Monoclinic MnAg4Pt4 from first principles

This crystal was modelled from MnPt8 (I4/mmm; itself a constructed crystal) by replacing 50% of the Pt by Ag in an ordered pattern.

Method
PBEsol: plane-wave DFT (VASP), gave the structure
PET-OMat-S: machine-learned potential, relaxed for itself
r2SCAN: meta-GGA DFT (VASP), at the PBEsol geometry

Computing times, on virtual CPUs of a shared Intel Xeon server
Method | k-points | One run
PBEsol (VASP) | 8×8×8 | not given
r2SCAN (VASP) | 8×8×8 | not given
PET-OMat-S | n/a | under 1 s on 1 CPU
PBEsol+DMFT (w2dynamics) | 10×10×10 | 11 min on 16 CPUs
One run is the wall time to compute the 9-atom cell from scratch, at fixed geometry with those k-points, plus any analysis of its bands, orbitals and charges, which differs between methods. DMFT's k-points and times are for primitive cells, which can have fewer atoms, and one run covers its bands and all the iterations of its loop.

The formation energy's elemental references include antiferromagnetic fcc Mn. The density of states is a broadened average over interpolated bands, and can be 20% or more from the value at the Fermi level itself. The spins were started parallel, and another order may lie lower.

Structure
data_MnAg4Pt4
_symmetry_space_group_name_H-M 'Cm'
_symmetry_Int_Tables_number 8
_cell_length_a 11.837
_cell_length_b 3.965
_cell_length_c 8.352
_cell_angle_alpha 90
_cell_angle_beta 134.76
_cell_angle_gamma 90
loop_
_atom_site_label
_atom_site_fract_x
_atom_site_fract_y
_atom_site_fract_z
Mn1 0.0077 0 0.0011
Ag1 0.3345 0 0.9999
Pt1 0.6578 0 0.9942
Pt2 0.6631 0 0.3254
Ag2 0.3305 0 0.6648
Ag3 0.3341 0 0.335
Pt3 0.6706 0 0.6736
Pt4 0.0026 0 0.6742
Ag4 0.9991 0 0.3317

Stability
At 0 K, PET-OMat-S finds no imaginary vibration in a supercell of 72 atoms.

Properties
Property | PBEsol | PET-OMat-S | r2SCAN
Formation energy (eV/atom) | −0.028 | −0.064 | n/a
Spin moment per atom (μB) | 0.49 | n/a | 0.52
Volume per atom (Å³) | 15.47 | 16.28 | n/a
Bulk modulus (GPa) | n/a | 140 | n/a
Density of states within 0.4 eV of E_F (states/eV per atom) | 0.55 | n/a | 0.46

It has no band gap in PBEsol. Dynamical mean-field theory (PBEsol+DMFT in w2dynamics; U = 6 eV and J = 0.76 eV on Mn d) describes the paramagnet at 600 K. Such results depend on U and J. The paramagnet is a metal whose carriers scatter off the localised d electrons of Mn, so no mass enhancement is given. It has unscreened d moments of up to 4.0 μB.